Relaxed structures from a DFT study of these cases:
- an O vacancy with added 2 H near the interface of orthorhombic Hf0.5Zr0.5O2(100) on amorphous SiO2
- an O vacancy near the interface of orthorhombic Hf0.5Zr0.5O2(100) on amorphous SiO2

They can include metastable forms and reference structures, such as a clean host or a free molecule. Learned potentials proposed many of the starting structures, and made any amorphous part.

A periodic cell (H2Hf25O173Si37Zr25, charge +1, net moment 1 μB), relaxed in r2SCAN:
262
Lattice="11.3069 0 0 0.0483 11.343 0 0 0 25.8547" pbc="T T T"
O 9.68 7.999 0.009
O 11.183 10.285 0.042
O 6.733 1.067 0.143
O 2.869 6.017 0.166
O 4.938 7.661 0.229
O 9.305 1.87 0.266
O 0.332 6.782 0.326
O 7.257 8.846 0.261
O 4.881 4.119 0.402
O 2.443 10.929 0.386
Zr 9.11 4.118 0.931
Hf 1.087 4.973 0.933
Zr 2.427 1.849 0.955
Hf 3.551 9.301 1.055
Zr 11.291 8.614 1.188
Hf 5.919 2.776 1.346
Zr 4.643 5.844 1.287
Zr 6.832 10.704 1.27
Hf 10.464 0.617 1.438
Hf 8.229 7.404 1.401
O 8.798 10.74 1.747
O 4.257 1.599 1.787
O 10.913 3.687 1.826
O 6.592 6.202 1.858
O 1.857 8.451 1.889
O 7.691 3.326 2.421
O 2.03 3.422 2.443
O 5.323 10.098 2.415
O 0.935 1.099 2.481
O 8.896 5.613 2.585
O 9.913 7.933 2.563
O 6.494 1.03 2.739
O 3.219 5.596 2.673
O 4.161 7.93 2.663
O 11.04 10.242 2.695
O 0.704 6.126 2.947
O 5.292 4.024 3.008
O 7.486 8.673 2.978
O 9.787 1.623 3.117
O 3.01 10.735 3.054
Zr 4.603 0.52 3.621
Zr 0.265 2.861 3.615
Zr 7.058 5.121 3.642
Zr 2.421 7.337 3.616
Zr 9.269 9.705 3.721
Hf 7.952 1.819 4.016
Hf 3.43 4.086 4.017
Hf 10.304 6.307 4.011
Hf 5.647 8.602 3.961
Hf 1.254 10.896 3.993
O 3.485 1.991 4.472
O 10.325 4.242 4.521
O 5.819 6.537 4.473
O 1.242 8.803 4.51
O 8.086 11.106 4.532
O 5.06 10.347 5.045
O 0.504 1.298 5.072
O 7.3 3.562 5.064
O 2.754 5.823 5.135
O 9.573 8.1 5.065
O 1.673 3.57 5.231
O 8.465 5.838 5.228
O 6.174 1.303 5.329
O 3.944 8.093 5.272
O 10.707 10.396 5.285
O 4.688 4.26 5.721
O 0.173 6.524 5.732
O 6.961 8.819 5.687
O 2.454 11.087 5.749
O 9.161 2.014 5.776
Zr 2.305 1.816 6.292
Zr 9.114 4.09 6.293
Zr 4.58 6.356 6.276
Zr 0.079 8.641 6.272
Zr 6.853 10.896 6.286
Hf 10.37 0.64 6.63
Hf 5.869 2.887 6.649
Hf 8.128 7.436 6.589
Hf 3.642 9.685 6.621
Hf 1.365 5.145 6.656
O 6.433 6.25 7.121
O 1.931 8.534 7.134
O 4.144 1.746 7.188
O 10.951 3.976 7.18
O 8.685 10.835 7.189
O 0.828 1.146 7.684
O 7.631 3.446 7.732
O 3.153 5.661 7.708
O 9.893 7.971 7.661
O 5.397 10.241 7.67
O 11.06 10.228 7.846
O 2 3.398 7.915
O 8.791 5.703 7.858
O 4.278 7.989 7.888
O 6.534 1.157 7.973
O 7.514 8.568 8.35
O 9.761 1.756 8.447
O 5.261 3.968 8.418
O 0.755 6.273 8.369
O 3.044 10.816 8.402
Zr 4.744 0.64 8.946
Zr 6.951 5.246 8.915
Zr 2.502 7.455 8.887
Zr 9.232 9.739 8.884
Zr 0.174 2.888 8.954
Hf 10.209 6.438 9.195
Hf 1.201 10.881 9.202
Hf 7.909 1.965 9.342
Hf 3.442 4.077 9.293
Hf 5.701 8.708 9.3
O 5.678 6.613 9.712
O 1.229 8.805 9.677
O 10.318 4.379 9.836
O 3.524 1.992 9.952
O 8.304 11.304 10.01
O 0.556 1.249 10.297
O 2.725 5.834 10.264
O 9.618 8.163 10.261
O 5.142 10.466 10.268
O 7.281 3.742 10.427
O 8.414 6.005 10.431
O 10.704 10.386 10.371
O 1.612 3.568 10.537
O 6.166 1.479 10.625
O 3.888 8.21 10.603
O 7.005 8.952 10.966
O 9.107 2.24 11.121
O 4.629 4.306 11.059
O 0.028 6.554 11.072
O 2.287 10.878 11.158
Zr 2.267 1.603 11.515
Zr 9.041 4.306 11.511
Zr 4.465 6.406 11.472
Zr 0.145 8.704 11.454
Hf 9.846 0.418 11.626
Hf 1.249 5.178 11.748
Zr 6.69 10.979 11.684
Hf 8.243 7.6 11.869
Hf 5.919 3.081 12.121
O 6.404 6.378 12.184
Hf 3.359 9.539 12.331
O 1.809 8.309 12.367
O 10.917 3.941 12.461
O 8.416 11.02 12.61
O 2.864 5.881 12.828
O 9.91 8.3 12.91
O 3.492 1.026 13.007
O 8.845 5.845 13.038
O 10.992 10.51 12.963
O 6.09 1.297 13.144
H 10.387 1.645 13.114
O 5.17 10.407 13.127
O 1.932 3.325 13.154
O 7.493 3.841 13.233
Si 0.248 2.67 13.272
O 4.611 7.694 13.253
O 4.555 3.502 13.579
Si 6.123 7.226 13.612
O 7.296 8.29 13.568
Si 4.812 0.53 13.827
O 0.723 5.947 13.878
Si 10.344 9.442 14.023
H 11.28 6.494 14.141
Si 7.861 5.167 14.178
O 2.743 9.919 14.218
Si 3.145 3.528 14.336
Si 2.3 6.2 14.356
O 6.529 6.016 14.654
O 0.313 8.8 14.791
O 0.107 2.711 14.852
O 2.841 4.911 15.14
O 9.213 9.685 15.15
O 2.497 7.501 15.238
Si 1.875 9.017 15.215
O 4.79 0.714 15.444
O 2.889 2.385 15.45
O 8.755 4.982 15.507
O 0.357 0.308 16.005
Si 11.177 1.837 16.178
Si 4.114 1.889 16.382
O 9.544 7.373 16.396
O 9.583 1.784 16.467
O 5.07 3.204 16.561
Si 9.213 8.963 16.623
O 1.766 9.588 16.739
Si 9.436 5.793 16.755
O 10.847 5.055 17.069
Si 0.522 10.529 17.192
O 0.624 2.668 17.343
O 7.515 3.092 17.339
O 7.784 9.125 17.412
O 10.441 9.69 17.414
Si 8.771 2.216 17.797
Si 6.06 3.598 17.785
O 3.657 1.453 17.879
Si 11.141 3.841 18.132
O 8.654 5.619 18.133
O 6.122 5.172 18.193
O 0.742 0.043 18.535
O 8.26 0.899 18.566
O 9.779 3.13 18.69
Si 7.079 8.931 18.894
Si 7.359 5.837 19.047
O 5.584 2.734 19.065
O 5.463 9.056 19.17
O 7.338 7.41 19.339
Si 4.248 1.868 19.355
O 0.714 4.352 19.353
O 1.311 6.92 19.7
O 7.773 10.014 19.87
Si 8.47 0.097 19.951
Si 0.309 10.962 20.023
O 4.67 0.531 20.13
O 0.584 9.388 20.059
O 10.064 11.216 20.24
O 3.309 2.692 20.406
Si 1.192 5.46 20.392
O 3.101 8.758 20.434
O 7.508 5.084 20.46
Si 1.57 8.255 20.585
Si 4.709 8.806 20.608
O 2.652 5.13 20.966
O 1.03 0.452 21.149
O 7.925 1.005 21.148
O 5.107 4.389 21.206
Si 3.597 3.933 21.447
O 5.202 7.45 21.351
Si 4.7 0.168 21.714
Si 6.602 4.645 21.724
O 0.188 5.546 21.664
O 5.115 9.949 21.689
O 1.079 7.965 22.108
O 7.227 3.294 22.321
O 3.286 0.399 22.406
Si 7.238 1.693 22.406
O 5.751 1.082 22.532
Si 1.718 0.658 22.578
Si 0.453 6.643 22.834
O 6.506 5.796 22.862
Si 5.465 7.039 22.898
O 3.416 3.684 23.046
O 1.43 2.143 23.16
O 4.085 6.697 23.656
O 10.399 6.791 23.686
O 1.23 10.933 23.685
O 8.097 1.379 23.754
O 6.166 8.243 23.75
O 1.607 6.217 23.869
Si 2.54 2.862 24.137
Si 2.821 6.953 24.667
O 3.332 1.745 24.982
O 2.648 8.482 25.171
Si 7.932 1.895 25.255
Si 10.187 6.453 25.27
Si 5.877 8.689 25.256
Si 1.138 11.112 25.27
O 1.883 3.594 25.487
O 10.684 4.799 25.514
O 7.445 3.4 25.623
O 5.202 10.114 25.643
O 0.597 1.239 25.799
O 8.64 5.905 25.82

A periodic cell (H2Hf25O173Si37Zr25, charge +1, net moment 1 μB), relaxed in r2SCAN:
262
Lattice="11.3069 0 0 0.0483 11.343 0 0 0 25.8547" pbc="T T T"
O 11.178 10.257 0.031
O 6.746 1.055 0.117
O 2.814 5.983 0.053
O 9.308 1.86 0.25
O 4.701 7.769 0.235
O 0.326 6.754 0.282
O 7.152 8.807 0.282
O 2.444 10.854 0.34
O 4.874 4.166 0.397
Zr 9.089 4.107 0.932
Zr 2.427 1.842 0.97
Hf 1.048 4.943 0.96
Zr 4.605 5.911 1.248
Zr 11.309 8.582 1.179
Hf 5.905 2.795 1.327
Zr 6.862 10.726 1.28
Hf 10.473 0.602 1.429
Hf 8.216 7.402 1.393
Hf 3.637 9.527 1.374
O 1.939 8.429 1.749
O 8.811 10.717 1.712
O 4.266 1.579 1.787
O 10.897 3.674 1.829
O 6.543 6.234 1.827
O 7.682 3.327 2.403
O 2.015 3.414 2.44
O 0.953 1.078 2.475
O 9.919 7.924 2.548
O 5.374 10.122 2.492
O 3.193 5.596 2.604
O 8.861 5.623 2.575
O 6.512 1.048 2.718
O 11.051 10.227 2.68
O 4.171 7.951 2.752
O 0.69 6.144 2.905
O 5.289 4.004 3.005
O 7.503 8.655 2.991
O 3.038 10.721 3.029
O 9.79 1.605 3.098
Zr 0.259 2.853 3.634
Zr 7.043 5.118 3.644
Zr 2.412 7.32 3.635
Zr 4.682 0.57 3.69
Zr 9.278 9.69 3.73
Hf 7.972 1.822 4.019
Hf 3.433 4.088 4.003
Hf 10.29 6.306 4.015
Hf 5.688 8.588 4.035
Hf 1.243 10.897 4.011
O 3.485 1.995 4.451
O 10.323 4.241 4.499
O 5.834 6.528 4.48
O 1.256 8.799 4.46
O 8.081 11.101 4.507
O 0.499 1.291 5.056
O 7.3 3.563 5.05
O 2.765 5.82 5.093
O 9.576 8.096 5.06
O 5.059 10.354 5.068
O 1.676 3.567 5.215
O 8.476 5.832 5.228
O 6.16 1.306 5.293
O 3.964 8.084 5.314
O 10.741 10.383 5.273
O 4.675 4.249 5.71
O 0.201 6.529 5.694
O 6.971 8.817 5.71
O 2.467 11.081 5.723
O 9.162 2.005 5.761
Zr 2.306 1.816 6.306
Zr 9.098 4.087 6.31
Zr 4.58 6.346 6.312
Zr 0.075 8.632 6.298
Zr 6.855 10.906 6.318
Hf 10.366 0.621 6.643
Hf 8.137 7.423 6.622
Hf 5.861 2.884 6.665
Hf 1.368 5.14 6.656
Hf 3.647 9.684 6.65
O 6.44 6.224 7.116
O 1.925 8.534 7.126
O 8.697 10.794 7.142
O 4.136 1.737 7.187
O 10.948 3.978 7.154
O 0.833 1.136 7.65
O 7.628 3.441 7.721
O 3.143 5.661 7.685
O 9.91 7.947 7.652
O 5.411 10.232 7.688
O 6.522 1.171 7.933
O 2.004 3.393 7.891
O 8.793 5.695 7.874
O 4.272 7.985 7.897
O 11.044 10.227 7.865
O 9.757 1.735 8.416
O 5.255 3.952 8.417
O 0.751 6.253 8.354
O 7.512 8.524 8.351
O 3.044 10.804 8.405
Zr 0.171 2.881 8.929
Zr 6.951 5.237 8.94
Zr 2.499 7.44 8.906
Zr 9.201 9.732 8.923
Zr 4.745 0.637 9
Hf 10.228 6.415 9.229
Hf 1.212 10.857 9.226
Hf 7.924 1.912 9.346
Hf 3.451 4.008 9.327
Hf 5.692 8.705 9.323
O 5.659 6.594 9.695
O 1.194 8.779 9.665
O 10.306 4.352 9.838
O 8.145 11.236 9.838
O 3.492 1.957 9.995
O 0.542 1.246 10.225
O 2.729 5.785 10.246
O 9.628 8.137 10.256
O 5.137 10.456 10.287
O 7.303 3.712 10.413
O 10.669 10.403 10.415
O 1.573 3.532 10.478
O 8.416 5.98 10.454
O 6.171 1.464 10.589
O 3.857 8.2 10.569
O 7.034 8.937 10.952
O 4.634 4.292 11.079
O 0.068 6.514 11.096
O 9.143 2.195 11.15
O 2.192 10.86 11.179
Zr 9.028 4.277 11.529
Zr 4.415 6.415 11.469
Zr 0.152 8.681 11.48
Zr 2.15 1.625 11.636
Hf 10.182 0.508 11.733
Hf 1.275 5.065 11.746
Zr 6.802 10.961 11.667
Hf 8.24 7.58 11.881
Hf 5.952 3.033 12.091
O 6.361 6.446 12.136
O 1.807 8.339 12.376
Hf 3.344 9.597 12.412
O 10.898 3.958 12.471
O 8.557 11.121 12.486
H 0.377 1.401 12.591
O 2.77 5.949 12.833
O 9.888 8.278 12.903
O 3.514 0.841 12.98
O 2.215 3.309 12.975
O 11.028 10.44 13.049
O 6.152 1.232 13.09
O 8.761 5.845 13.087
O 5.255 10.336 13.14
O 7.468 3.843 13.246
O 4.55 7.751 13.199
O 4.731 3.366 13.617
Si 6.055 7.289 13.564
O 7.276 8.298 13.572
Si 4.887 0.467 13.799
Si 11.091 4.016 14.101
O 0.737 5.385 14.115
Si 10.33 9.365 14.054
Si 3.264 3.422 14.244
Si 7.705 5.208 14.192
O 2.743 9.792 14.315
Si 2.269 5.992 14.409
O 6.327 6.028 14.569
O 0.273 2.599 14.689
H 9.807 4.209 14.682
O 0.263 8.718 14.854
O 3.072 4.803 15.1
O 9.185 9.664 15.155
O 2.356 7.324 15.262
Si 1.827 8.875 15.259
O 4.889 0.674 15.419
O 2.972 2.308 15.393
O 8.383 5.164 15.667
O 0.453 0.27 16.019
Si 11.293 1.808 16.073
Si 4.195 1.849 16.342
O 9.685 1.794 16.37
O 9.507 7.404 16.515
O 5.156 3.158 16.551
Si 9.184 8.997 16.648
Si 9.341 5.825 16.801
O 1.729 9.463 16.788
O 10.737 4.971 16.893
O 0.706 2.695 17.225
Si 0.54 10.486 17.205
O 7.595 3.033 17.335
O 7.747 9.196 17.414
O 10.408 9.737 17.432
Si 8.868 2.154 17.727
Si 6.143 3.558 17.769
O 3.725 1.434 17.851
Si 11.159 3.827 18.005
O 6.222 5.135 18.175
O 8.771 5.604 18.283
O 8.374 0.829 18.496
O 9.876 3.051 18.639
O 0.822 11.308 18.573
Si 7.066 8.96 18.89
O 5.641 2.728 19.069
Si 7.397 5.841 19.076
O 0.754 4.436 19.161
O 5.452 9.091 19.178
Si 4.294 1.865 19.327
O 7.319 7.425 19.289
O 1.366 6.952 19.681
Si 8.492 0.101 19.933
O 7.769 10.027 19.886
O 4.689 0.532 20.128
Si 0.313 10.944 20.064
O 0.561 9.372 20.231
Si 1.161 5.467 20.296
O 10.071 11.213 20.295
O 3.344 2.693 20.372
O 7.491 5.141 20.517
O 3.106 8.787 20.492
Si 1.595 8.236 20.643
Si 4.718 8.836 20.618
O 2.553 5.068 20.988
O 1.044 0.483 21.15
O 7.913 1.07 21.077
O 5.066 4.457 21.213
O 5.226 7.474 21.341
Si 3.575 3.921 21.436
O 0.044 5.542 21.481
Si 4.711 0.184 21.712
Si 6.565 4.674 21.747
O 5.128 9.965 21.709
O 1.161 7.809 22.163
O 7.183 3.315 22.328
O 3.298 0.416 22.41
Si 7.246 1.714 22.374
O 5.77 1.083 22.53
Si 1.727 0.659 22.581
Si 0.384 6.486 22.752
O 6.482 5.818 22.902
Si 5.43 7.045 22.886
O 3.43 3.64 23.04
O 1.423 2.13 23.188
O 4.008 6.611 23.529
O 8.117 1.399 23.718
O 1.522 5.825 23.704
O 10.382 6.72 23.658
O 1.243 10.91 23.673
O 6.004 8.262 23.803
Si 2.546 2.844 24.15
Si 2.689 6.661 24.448
O 2.252 8.227 24.822
O 3.345 1.733 24.998
Si 7.941 1.89 25.23
Si 10.168 6.429 25.257
Si 5.743 8.726 25.311
Si 1.13 11.084 25.26
O 1.888 3.566 25.513
O 10.661 4.773 25.52
O 7.436 3.39 25.607
O 5.149 10.178 25.742
O 0.609 1.211 25.797
O 8.623 5.894 25.812
O 9.673 7.985 25.847

A periodic cell (H2Hf25O173Si37Zr25, charge +2), relaxed in r2SCAN:
262
Lattice="11.3069 0 0 0.0483 11.343 0 0 0 25.8547" pbc="T T T"
O 11.171 10.298 0.021
O 6.719 1.097 0.137
O 2.857 6.032 0.125
O 4.93 7.683 0.219
O 9.298 1.908 0.282
O 0.336 6.799 0.282
O 7.255 8.867 0.258
O 4.866 4.143 0.381
O 2.432 10.944 0.355
Zr 2.412 1.864 0.935
Zr 9.102 4.14 0.93
Hf 1.085 4.995 0.916
Hf 3.544 9.322 1.027
Zr 11.282 8.624 1.163
Hf 5.904 2.804 1.332
Zr 4.628 5.866 1.268
Zr 6.821 10.727 1.251
Hf 10.459 0.632 1.421
Hf 8.221 7.42 1.384
O 8.788 10.765 1.73
O 4.243 1.626 1.765
O 10.908 3.726 1.822
O 6.578 6.224 1.844
O 1.852 8.472 1.859
O 2.02 3.44 2.432
O 7.674 3.353 2.411
O 5.31 10.12 2.389
O 0.925 1.122 2.453
O 9.9 7.956 2.539
O 3.189 5.619 2.64
O 8.882 5.638 2.586
O 6.48 1.057 2.721
O 4.15 7.951 2.652
O 11.034 10.259 2.672
O 0.687 6.169 2.93
O 5.274 4.061 2.993
O 7.475 8.693 2.966
O 3 10.763 3.025
O 9.78 1.651 3.1
Zr 4.592 0.546 3.596
Zr 0.254 2.888 3.599
Zr 7.042 5.151 3.631
Zr 2.406 7.364 3.595
Zr 9.253 9.731 3.694
Hf 5.636 8.625 3.942
Hf 7.942 1.848 3.991
Hf 3.417 4.118 3.999
Hf 10.293 6.339 4.002
Hf 1.248 10.919 3.964
O 3.479 2.024 4.453
O 10.328 4.277 4.521
O 5.813 6.565 4.471
O 1.237 8.83 4.495
O 8.073 11.137 4.502
O 0.501 1.32 5.035
O 9.562 8.129 5.045
O 5.051 10.374 5.019
O 7.291 3.591 5.051
O 2.743 5.854 5.114
O 1.662 3.602 5.233
O 8.453 5.868 5.234
O 6.155 1.338 5.305
O 3.939 8.12 5.273
O 10.701 10.423 5.254
O 4.675 4.293 5.716
O 0.167 6.561 5.733
O 6.948 8.849 5.673
O 2.459 11.119 5.725
O 9.158 2.055 5.754
Zr 0.062 8.678 6.247
Zr 2.31 1.844 6.261
Zr 9.105 4.122 6.279
Zr 4.563 6.38 6.268
Zr 6.838 10.932 6.261
Hf 10.364 0.666 6.58
Hf 5.871 2.915 6.628
Hf 8.1 7.473 6.576
Hf 3.645 9.719 6.6
Hf 1.36 5.183 6.651
O 6.415 6.275 7.138
O 1.919 8.583 7.126
O 8.673 10.876 7.128
O 4.125 1.81 7.2
O 10.933 4.032 7.207
O 0.818 1.185 7.625
O 9.866 8.017 7.632
O 7.628 3.482 7.72
O 3.138 5.7 7.69
O 5.389 10.282 7.654
O 11.03 10.273 7.823
O 6.518 1.217 7.934
O 1.997 3.431 7.921
O 8.782 5.729 7.879
O 4.264 8.035 7.908
O 7.477 8.594 8.347
O 9.765 1.797 8.425
O 5.276 3.99 8.437
O 0.749 6.324 8.39
O 3.042 10.855 8.387
Zr 4.743 0.665 8.94
Zr 0.189 2.9 8.917
Zr 6.945 5.277 8.914
Zr 2.478 7.518 8.866
Zr 9.174 9.821 8.871
Hf 1.193 10.907 9.14
Hf 10.168 6.57 9.167
Hf 7.918 1.953 9.301
Hf 3.472 4.027 9.295
Hf 5.682 8.746 9.32
O 1.182 8.861 9.649
O 5.666 6.643 9.758
O 8.127 11.288 9.854
O 3.54 1.969 10.02
O 10.578 4.52 9.995
O 0.59 1.273 10.195
O 2.751 5.84 10.22
O 9.524 8.264 10.233
O 5.139 10.511 10.264
O 7.356 3.751 10.416
O 8.452 6.01 10.432
O 10.647 10.508 10.373
O 1.662 3.501 10.543
O 6.2 1.521 10.599
O 3.869 8.246 10.667
O 11.256 6.764 11.014
O 6.963 8.95 11.017
O 9.268 2.303 11.103
O 4.631 4.316 11.09
O 2.17 10.906 11.152
Hf 1.097 5.251 11.361
Zr 0.092 8.821 11.443
Zr 9.092 4.328 11.51
Zr 4.431 6.408 11.478
Zr 2.18 1.601 11.58
Hf 10.148 0.574 11.719
Zr 6.771 10.99 11.658
Hf 8.189 7.593 11.883
Hf 5.99 3.039 12.04
O 6.388 6.293 12.184
O 1.745 8.419 12.337
Hf 3.283 9.641 12.354
H 0.366 1.536 12.538
O 8.524 11.235 12.487
O 11.027 4.224 12.614
O 2.265 5.892 12.876
O 9.823 8.362 12.874
O 3.435 0.793 13.009
O 8.835 5.824 13.045
O 10.991 10.513 13.044
O 6.075 1.222 13.08
O 5.209 10.301 13.125
O 7.582 3.747 13.215
O 1.993 3.242 13.379
O 4.522 7.395 13.359
O 4.636 3.28 13.507
Si 6.083 7.063 13.65
O 7.218 8.173 13.619
Si 4.831 0.429 13.795
Si 0.494 3.715 13.922
Si 10.285 9.422 14.037
Si 7.885 5.08 14.157
O 2.747 9.74 14.306
Si 3.349 3.466 14.387
Si 2.21 5.963 14.506
O 11.026 2.558 14.68
O 6.539 5.853 14.672
O 0.213 8.762 14.832
O 0.798 5.052 14.862
O 3.346 4.952 15.028
O 9.125 9.692 15.133
O 2.228 7.312 15.329
Si 1.783 8.889 15.254
O 4.81 0.646 15.417
O 2.966 2.403 15.542
O 8.799 4.934 15.506
O 0.367 0.262 15.939
Si 11.075 1.74 16.079
H 0.152 5.08 16.192
Si 4.192 1.795 16.41
O 9.41 7.392 16.446
O 9.541 1.594 16.531
O 5.175 3.095 16.565
Si 9.119 9.013 16.618
Si 9.325 5.827 16.749
O 1.683 9.511 16.772
O 10.855 5.088 17.038
O 0.578 2.725 17.11
Si 0.472 10.509 17.171
O 7.585 3.042 17.392
O 7.702 9.194 17.407
O 10.363 9.714 17.396
Si 6.115 3.533 17.805
O 3.734 1.37 17.908
Si 8.776 2.096 17.856
Si 11.166 3.739 18.129
O 6.181 5.114 18.177
O 8.731 5.507 18.183
O 0.631 0.11 18.478
O 8.258 0.829 18.669
O 9.839 3.033 18.685
Si 7.055 8.906 18.897
O 5.634 2.692 19.092
Si 7.389 5.786 19.059
O 7.371 7.367 19.23
O 5.454 9.016 19.204
O 0.756 4.325 19.278
Si 4.306 1.813 19.387
O 1.303 6.882 19.647
O 0.708 9.403 19.901
O 7.782 9.917 19.922
Si 0.326 10.953 19.987
Si 8.532 11.335 20.036
O 4.737 0.492 20.176
O 10.081 11.096 20.302
O 3.343 2.653 20.399
Si 1.21 5.433 20.362
O 7.529 5.078 20.488
Si 1.569 8.223 20.532
O 3.125 8.642 20.485
Si 4.725 8.747 20.652
O 2.671 5.093 20.905
O 1.056 0.45 21.101
O 7.942 0.894 21.229
O 5.122 4.377 21.189
Si 3.616 3.91 21.431
O 5.288 7.403 21.359
O 0.199 5.506 21.624
Si 6.61 4.608 21.74
O 5.095 9.896 21.737
Si 4.711 0.122 21.762
O 0.954 7.974 22.014
O 7.225 3.233 22.285
O 3.281 0.383 22.401
Si 7.243 1.638 22.445
Si 1.714 0.66 22.553
O 5.759 1.023 22.595
Si 0.42 6.638 22.786
O 6.516 5.733 22.9
Si 5.503 7.001 22.919
O 3.414 3.691 23.027
O 1.43 2.153 23.116
O 4.098 6.698 23.641
O 10.373 6.758 23.649
O 1.201 10.947 23.656
O 8.123 1.378 23.783
O 1.613 6.269 23.794
O 6.208 8.206 23.76
Si 2.526 2.872 24.116
Si 2.819 6.974 24.632
O 3.315 1.754 24.958
O 2.654 8.503 25.134
Si 10.178 6.458 25.247
Si 5.882 8.698 25.245
Si 1.122 11.126 25.244
Si 7.93 1.92 25.269
O 1.868 3.61 25.461
O 10.676 4.811 25.504
O 7.435 3.426 25.614
O 5.206 10.128 25.607
O 0.582 1.254 25.771
O 8.631 5.917 25.811
O 9.674 8.005 25.833
